Relaxed surfaces of Hg3BiSe4I (P63mc)

Miller indices refer to the conventional cell with roughly a = 8.0 Å, c = 10.0 Å. A slab's termination, or an adsorbate's site, needn't be the most stable one. Unless it was free, the lattice is the bulk crystal's, which may come from another functional.

A (0001) slab (4 Bi, 12 Hg, 4 I and 16 Se atoms), relaxed in r2SCAN with the first 18 atoms held:
36
Lattice="8.0096 0 0 -4.0048 6.9365 0 0 0 33.0375" pbc="T T F"
Se 1.884 1.088 12.296
Se 6.126 1.088 12.296
Se 4.005 4.761 12.296
Hg -1.947 3.5 13.419
Hg 1.947 3.5 13.419
Hg 0 6.873 13.419
Bi 0 0 13.875
Se 0 4.624 14.736
I 4.005 2.312 15.676
Se 0 2.175 17.361
Se -2.121 5.849 17.361
Se 2.121 5.849 17.361
Hg 4.005 0.064 18.485
Hg 2.058 3.436 18.485
Hg 5.952 3.436 18.485
Bi 0 0 18.94
Se 4.005 2.312 19.801
I 0 4.624 20.742
Se 0 2.191 7.228
Se -2.107 5.841 7.228
Se 2.107 5.841 7.228
Hg 4.005 0.004 8.419
Hg 2.006 3.466 8.419
Hg 6.004 3.466 8.419
Bi 0 0 8.788
Se 4.005 2.312 9.608
I 0 4.624 10.607
Se 1.921 1.109 22.362
Se 6.089 1.109 22.362
Se 4.005 4.719 22.362
Hg -1.97 3.487 23.625
Hg 1.97 3.487 23.625
Hg 0 6.899 23.625
Bi 0 0 23.852
Se 0 4.624 24.899
I 4.005 2.312 25.759

A (11-20) slab (6 Bi, 18 Hg, 6 I and 24 Se atoms), relaxed in r2SCAN with the first 26 atoms held:
54
Lattice="10.1314 0 0 0 13.873 0 0 0 26.3642" pbc="T T F"
Hg 0.005 3.436 11.125
Se 9.012 5.849 11.061
Se 3.947 8.024 11.061
Hg 5.07 10.437 11.125
Hg 5.07 3.5 11.235
Hg 0.005 10.373 11.235
Se 3.947 1.088 11.298
Se 9.012 12.785 11.298
Bi 0.46 0 13.182
Bi 5.526 0 13.182
Se 9.012 2.175 13.182
I 2.261 4.624 13.182
Se 6.387 4.624 13.182
Hg 5.07 6.873 13.182
Hg 0.005 7 13.182
Se 1.321 9.249 13.182
I 7.327 9.249 13.182
Se 3.947 11.698 13.182
Se 3.947 1.088 15.066
Hg 5.07 3.5 15.129
Hg 0.005 10.373 15.129
Se 9.012 12.785 15.066
Hg 0.005 3.436 15.24
Hg 5.07 10.437 15.24
Se 9.012 5.849 15.303
Se 3.947 8.024 15.303
Se 8.781 6.064 7.163
Se 3.715 7.809 7.163
Hg 9.437 3.784 7.864
Hg 4.371 10.089 7.864
I 7.462 1.429 8.121
I 2.396 12.444 8.121
Se 1.209 2.45 9.015
Se 4.264 4.49 9.007
Bi 5.431 6.845 9.025
Bi 0.366 7.028 9.025
Se 9.33 9.383 9.007
Se 6.275 11.423 9.015
Hg 9.995 0.334 9.423
Hg 4.929 13.539 9.423
Hg 9.995 0.334 16.942
Hg 4.929 13.539 16.942
Se 1.209 2.45 17.349
Bi 5.431 6.845 17.339
Bi 0.366 7.028 17.339
Se 6.275 11.423 17.349
Se 4.264 4.49 17.357
Se 9.33 9.383 17.357
I 7.462 1.429 18.244
I 2.396 12.444 18.244
Hg 9.437 3.784 18.5
Hg 4.371 10.089 18.5
Se 8.781 6.064 19.201
Se 3.715 7.809 19.201

A (0001) slab (8 Bi, 24 Hg, 8 I and 32 Se atoms), relaxed in r2SCAN with the first 38 atoms held:
72
Lattice="8.0096 0 0 0 13.873 0 0 0 34.7228" pbc="T T F"
I 4.005 2.312 12.296
I 0 9.249 12.296
Se 0 2.175 13.981
Se 2.121 5.849 13.981
Se 5.888 5.849 13.981
Se 4.005 9.112 13.981
Se 1.884 12.785 13.981
Se 6.126 12.785 13.981
Hg 4.005 0.064 15.105
Hg 2.058 3.436 15.105
Hg 5.952 3.436 15.105
Hg 0 7 15.105
Hg 1.947 10.373 15.105
Hg 6.062 10.373 15.105
Bi 0 0 15.56
Bi 4.005 6.937 15.56
Se 4.005 2.312 16.421
Se 0 9.249 16.421
I 0 4.624 17.361
I 4.005 11.561 17.361
Se 1.884 1.088 19.047
Se 6.126 1.088 19.047
Se 4.005 4.761 19.047
Se 2.121 8.024 19.047
Se 5.888 8.024 19.047
Se 0 11.698 19.047
Hg 1.947 3.5 20.17
Hg 6.062 3.5 20.17
Hg 0 6.873 20.17
Hg 2.058 10.437 20.17
Hg 5.952 10.437 20.17
Hg 4.005 13.809 20.17
Bi 0 0 20.626
Bi 4.005 6.937 20.626
Se 0 4.624 21.487
Se 4.005 11.561 21.487
I 4.005 2.312 22.427
I 0 9.249 22.427
I 4.005 11.615 7.235
Se 0 11.698 8.679
Se 1.869 1.176 8.772
Se 6.141 1.176 8.772
Se 2.082 8 8.799
Se 5.928 8 8.799
Se 4.005 4.752 8.911
Hg 4.005 13.647 9.522
Hg 2.149 10.507 9.678
Hg 5.86 10.507 9.678
Hg 1.992 3.461 10.084
Hg 6.017 3.461 10.084
Hg 0 7.019 10.128
Bi 0 13.847 10.266
Bi 4.005 7.001 10.361
Se 4.005 11.585 11.198
Se 0 4.654 11.278
Se 0 2.228 24.136
Se 2.085 5.858 24.119
Se 5.924 5.858 24.119
Se 4.005 9.109 24.114
Se 1.898 12.791 24.121
Se 6.111 12.791 24.121
Hg 4.005 0.349 24.907
Hg 1.802 10.278 24.973
Hg 6.207 10.278 24.973
Hg 2.035 3.493 25.336
Hg 5.975 3.493 25.336
Hg 0 6.892 25.462
Bi 0 0.035 25.643
Bi 4.005 6.9 25.644
Se 4.005 2.334 26.605
Se 0 9.274 26.574
I 0 4.683 27.579

A (10-13) slab (8 Bi, 24 Hg, 8 I and 32 Se atoms), relaxed in r2SCAN with the first 47 atoms held:
72
Lattice="8.0096 0 0 4.0048 23.1448 0 0 0 31.1031" pbc="T T F"
Se 2.121 11.421 11.695
Se 5.888 11.421 11.695
Hg 2.058 1.347 12.215
Hg 5.952 1.347 12.215
Hg 8.01 12.948 12.201
I 4.005 18.037 12.234
Se 6.126 21.831 12.261
Se 9.893 21.831 12.261
Se 8.01 15.546 12.4
Bi 4.005 13.09 12.638
Se 4.005 2.934 12.906
Se 8.01 8.118 13.303
Se 8.01 18.898 13.689
Hg 2.058 9.744 13.761
Hg 5.952 9.744 13.761
Hg 4.005 21.288 13.775
Bi 8.01 21.544 14.156
Se 1.884 5.185 14.731
Se 6.126 5.185 14.731
I 8.01 1.267 14.764
Hg 4.005 6.712 15.237
I 8.01 11.8 15.27
Se 5.888 15.594 15.297
Se 10.131 15.594 15.297
Hg 5.952 18.255 15.251
Hg 10.067 18.255 15.251
Se 4.005 9.309 15.437
Bi 8.01 6.854 15.674
Se 4.005 19.842 15.943
Se 4.005 1.882 16.339
Se 4.005 12.661 16.725
Hg 1.947 3.508 16.797
Hg 6.062 3.508 16.797
Hg 8.01 15.051 16.811
Bi 4.005 15.308 17.193
I 8.01 18.175 17.8
Se 6.126 22.093 17.767
Se 9.893 22.093 17.767
Hg 8.01 0.475 18.274
I 4.005 5.563 18.306
Se 1.884 9.358 18.333
Se 6.126 9.358 18.333
Hg 6.062 12.019 18.288
Hg 9.957 12.019 18.288
Se 8.01 3.073 18.473
Bi 4.005 0.617 18.711
Se 8.01 13.606 18.979
Se 8.008 20.885 7.657
I 4.006 1.614 8.587
Hg 6.183 22.575 8.608
Hg 9.836 22.572 8.606
Se 6.139 17.716 8.715
Se 9.88 17.716 8.715
Hg 4.005 19.183 9.313
Se 4.005 21.782 9.642
Se 1.867 5.57 9.819
Se 6.142 5.569 9.819
Bi 8.009 19.279 9.853
Se 4.005 14.38 10.276
Se 8.01 1.992 10.642
Hg 6.003 16.046 10.806
Hg 10.016 16.046 10.805
Hg 4.005 4.676 10.87
Bi 8.01 4.688 11.423
Se 8.01 6.425 19.481
Hg 4.005 9.059 20.009
Bi 8.01 9.065 20.146
I 4.005 11.846 20.942
Hg 1.965 6.044 21.159
Hg 6.046 6.044 21.16
Se 4.005 7.307 22.052
I 8.01 4.709 22.932

A (11-23) slab (8 Bi, 24 Hg, 8 I and 32 Se atoms), relaxed in r2SCAN with the first 31 atoms held:
72
Lattice="13.873 0 0 6.9365 15.716 0 0 0 27.2946" pbc="T T F"
Se 16.185 7.587 11.6
Hg 3.436 5.25 11.85
Hg 10.373 5.166 11.921
Hg 6.873 13.066 11.885
Se 14.961 10.901 12.24
Bi 13.873 13.359 12.233
Se 2.175 2.952 12.317
I 11.561 8.193 12.319
Se 8.024 10.72 12.393
Se 18.497 13.914 12.891
Hg 17.373 11.577 13.14
Hg 7 3.677 13.176
Hg 10.437 11.493 13.212
Se 12.785 1.512 13.531
Bi 13.873 3.97 13.524
Se 4.761 9.28 13.608
I 9.249 14.52 13.61
Se 5.849 1.331 13.684
Se 9.249 4.525 14.182
Hg 10.373 2.188 14.431
Hg 3.436 2.104 14.502
Hg 13.809 10.004 14.467
Se 8.024 7.84 14.822
Bi 6.937 10.297 14.815
I 4.624 5.132 14.901
Se 16.048 15.607 14.899
Se 14.961 7.658 14.975
Se 11.561 10.853 15.473
Hg 10.437 8.515 15.722
Hg 13.937 0.615 15.758
Hg 17.373 8.431 15.793
Se 0.982 1.593 7.3
Se 18.486 15.325 8.277
Hg 3.038 1.496 8.596
Se 6.156 8.091 8.684
Bi 13.585 0.678 9.515
Se 9.316 6.021 9.7
Se 7.986 13.992 9.652
Hg 4.018 7.944 9.819
Se 15.015 13.789 9.835
Hg 7.06 0.45 10.001
Se 4.65 1.212 10.462
Hg 17.584 14.58 10.54
Hg 10.295 14.582 10.764
I 9.242 1.958 10.903
Bi 7.298 7.07 10.938
Se 5.857 4.694 10.971
Se 11.703 12.344 11.029
Se 12.823 4.4 11.066
Hg 13.752 6.826 11.246
Bi 6.934 0.875 16.064
Se 11.509 6.141 16.078
Se 12.821 14.139 16.186
I 16.118 11.421 16.257
Se 19.693 14.031 16.297
Se 2.366 1.389 16.758
Hg 10.212 14.653 16.937
Hg 17.458 15.238 17.191
Bi 13.64 6.985 17.282
Hg 6.976 7.66 17.284
Se 14.79 4.551 17.417
Se 9.223 12.316 17.361
I 11.514 2.247 17.487
Hg 3.092 5.725 17.601
Se 4.533 7.752 18.117
Bi 7.142 13.316 18.581
Hg 13.835 14.134 18.654
I 9.124 8.422 18.829
Se 5.831 10.981 18.778
Hg 17.599 12.309 18.82
Se 16.264 14.376 19.428
I 11.62 14.848 20.115
